Relaxed structures: Cmcm BaPd(010) on F-43m GaP(110)

6 cells of BaPd(010) on 6 of GaP(110), with [001] along [1-1-1]; the film is strained by +2.1% and +1.0% in the plane and −2.0% along its normal. The learned potential PET-MAD placed the film on the substrate, for up to three pairs of terminations. DFT then relaxed up to 6 Å on each side of the interface, with the rest of the substrate held and the rest of the film rigid, and the same atoms of each slab alone.

The interface (24 Ba, 60 Ga, 60 P and 24 Pd atoms), relaxed in r2SCAN+rVV10:
168
Lattice="7.6854 5.4344 0 -7.6854 10.8689 0 0 0 43.2" pbc="T T F"
P -0.006 1.202 7.12
P -3.849 6.637 7.12
P -0.006 6.637 7.12
P 3.837 6.637 7.12
P -3.849 12.071 7.12
P -0.006 12.071 7.12
Ga 1.916 2.338 7.72
Ga -1.927 7.773 7.72
Ga 1.915 7.773 7.72
Ga 5.758 7.773 7.72
Ga -1.927 13.207 7.72
Ga 1.916 13.207 7.72
Ga -0.001 0.001 9.169
Ga -3.843 5.435 9.169
Ga 0 5.435 9.169
Ga 3.842 5.435 9.169
Ga -3.843 10.87 9.169
Ga 0 10.87 9.169
P -1.923 4.078 9.255
P 1.919 4.078 9.255
P 5.762 4.078 9.255
P -5.766 9.512 9.255
P -1.923 9.512 9.255
P 1.919 9.512 9.255
P -0.001 1.336 11.146
P -3.843 6.77 11.146
P -0.001 6.77 11.146
P 3.842 6.77 11.146
P -3.843 12.204 11.146
P -0.001 12.204 11.146
Ga 1.922 2.704 11.184
Ga -1.92 8.138 11.184
Ga 1.922 8.138 11.184
Ga 5.765 8.138 11.184
Ga -1.92 13.572 11.184
Ga 1.922 13.572 11.184
Ga 0 0 13.082
P -1.921 4.076 13.082
P 1.921 4.076 13.082
P 5.764 4.076 13.082
Ga -3.843 5.434 13.082
Ga 0 5.434 13.082
Ga 3.843 5.434 13.082
P -5.764 9.51 13.082
P -1.921 9.51 13.082
P 1.921 9.51 13.082
Ga -3.843 10.869 13.082
Ga 0 10.869 13.082
P 0 1.359 15.004
Ga -1.921 2.717 15.004
Ga 1.921 2.717 15.004
P -3.843 6.793 15.004
P 0 6.793 15.004
P 3.843 6.793 15.004
Ga -5.764 8.152 15.004
Ga -1.921 8.152 15.004
Ga 1.921 8.152 15.004
P -3.843 12.227 15.004
P 0 12.227 15.004
Ga -1.921 13.586 15.004
Ga 0 0 16.925
P -1.921 4.076 16.925
P 1.921 4.076 16.925
P 5.764 4.076 16.925
Ga -3.843 5.434 16.925
Ga 0 5.434 16.925
Ga 3.843 5.434 16.925
P -5.764 9.51 16.925
P -1.921 9.51 16.925
P 1.921 9.51 16.925
Ga -3.843 10.869 16.925
Ga 0 10.869 16.925
P 0 1.359 18.846
Ga -1.921 2.717 18.846
Ga 1.921 2.717 18.846
P -3.843 6.793 18.846
P 0 6.793 18.846
P 3.843 6.793 18.846
Ga -5.764 8.152 18.846
Ga -1.921 8.152 18.846
Ga 1.921 8.152 18.846
P -3.843 12.227 18.846
P 0 12.227 18.846
Ga -1.921 13.586 18.846
P -1.941 4.066 20.734
Ga 0.021 5.363 20.698
P 1.895 9.518 20.697
Ga 3.816 10.84 20.72
Ga -0.008 16.257 20.714
P 1.953 4.033 20.805
P -5.764 9.482 20.78
P -1.959 9.491 20.788
Ga -0.033 10.874 20.77
P -1.942 14.9 20.842
Ga 3.821 5.471 20.853
Ga -3.86 10.896 20.855
P 0.013 1.433 22.591
P -0.018 6.8 22.555
Ga 5.668 8.078 22.59
P -3.915 6.719 22.682
Ga -1.985 8.09 22.703
Ga 1.781 8.337 22.714
Ga 1.846 13.508 22.689
Ga 2.014 2.747 22.818
P 3.705 6.852 22.84
P 0.01 12.057 22.802
Ga -1.925 13.489 22.812
P -3.837 12.125 22.93
Ga 0.002 15.88 23.898
Ga 0.015 5.062 24.012
Ga 0.47 10.029 24.126
Ga 3.771 10.55 24.378
P -1.894 3.937 24.54
P -5.799 9.403 24.642
P -1.766 9.156 24.739
P -1.882 14.911 24.735
P 1.918 4.097 24.816
Ga 3.997 5.682 24.971
Ga -3.787 10.729 25.033
P 2.1 10.114 25.966
Ba 1.198 6.895 26.812
Ba -4.696 7.71 27.017
Ba 0.081 0.268 27.055
Ba 3.877 3.016 27.069
Ba -0.989 10.629 27.247
Ba -2.636 3.811 27.427
Pd 4.33 6.181 27.526
Pd -4.221 10.875 27.624
Pd 2.008 9.962 28.283
Pd -1.769 7.142 28.412
Pd 0.633 3.431 28.528
Pd -0.443 13.6 28.562
Pd 2.69 4.985 29.401
Pd -6 9.59 29.354
Pd 6.296 7.311 29.461
Pd -2.553 12.13 29.62
Pd 0.153 8.559 29.652
Pd -3.733 5.807 29.768
Ba 2.054 1.678 30.445
Ba 5.751 4.428 30.437
Ba -3.06 9.017 30.446
Ba -0.494 5.358 30.499
Ba 3.236 7.942 30.479
Ba 0.809 11.775 30.562
Ba -1.173 2.169 32.95
Ba 2.67 4.886 32.95
Ba -3.735 5.792 32.95
Ba 0.108 8.509 32.95
Ba -6.296 9.415 32.95
Ba -2.454 12.132 32.95
Pd 2.033 1.722 33.793
Pd 5.876 4.439 33.793
Pd -0.529 5.345 33.793
Pd 3.314 8.062 33.793
Pd -3.091 8.968 33.793
Pd 0.752 11.685 33.793
Pd 0.118 0.36 35.205
Pd 3.961 3.078 35.205
Pd -2.443 3.983 35.205
Pd 1.399 6.701 35.205
Pd -5.005 7.606 35.205
Pd -1.163 10.324 35.205
Ba 0.755 3.532 36.211
Ba 4.598 6.25 36.211
Ba -1.807 7.155 36.211
Ba 2.036 9.873 36.211
Ba -4.369 10.778 36.211
Ba -0.526 13.495 36.211

The strained slab of Cmcm BaPd(010) alone (24 Ba and 24 Pd atoms), relaxed in r2SCAN+rVV10:
48
Lattice="7.6854 5.4344 0 -7.6854 10.8689 0 0 0 22.4" pbc="T T F"
Ba 0.032 0.148 6.705
Ba 3.873 2.866 6.707
Ba -2.528 3.778 6.708
Ba 1.326 6.483 6.712
Ba -5.094 7.394 6.705
Ba -1.246 10.104 6.71
Pd 0.675 3.32 7.722
Pd 4.507 6.033 7.718
Pd -1.893 6.938 7.724
Pd 1.953 9.652 7.72
Pd -4.451 10.555 7.72
Pd -0.611 13.28 7.72
Pd -1.259 1.96 9.112
Pd 2.59 4.675 9.139
Pd -3.823 5.586 9.13
Pd 0.029 8.294 9.13
Pd -6.381 9.204 9.124
Pd -2.536 11.921 9.123
Ba 1.95 1.506 9.96
Ba 5.792 4.222 9.962
Ba -0.618 5.125 9.963
Ba 3.229 7.841 9.966
Ba -3.175 8.752 9.962
Ba 0.668 11.468 9.964
Ba -1.257 1.954 12.434
Ba 2.586 4.671 12.434
Ba -3.819 5.576 12.434
Ba 0.024 8.294 12.434
Ba -6.381 9.199 12.434
Ba -2.538 11.917 12.434
Pd 1.949 1.506 13.277
Pd 5.791 4.224 13.277
Pd -0.613 5.129 13.277
Pd 3.23 7.846 13.277
Pd -3.175 8.752 13.277
Pd 0.668 11.469 13.277
Pd 0.034 0.145 14.689
Pd 3.877 2.862 14.689
Pd -2.528 3.768 14.689
Pd 1.315 6.485 14.689
Pd -5.09 7.391 14.689
Pd -1.247 10.108 14.689
Ba 0.671 3.317 15.695
Ba 4.513 6.034 15.695
Ba -1.891 6.94 15.695
Ba 1.952 9.657 15.695
Ba -4.453 10.563 15.695
Ba -0.61 13.28 15.695
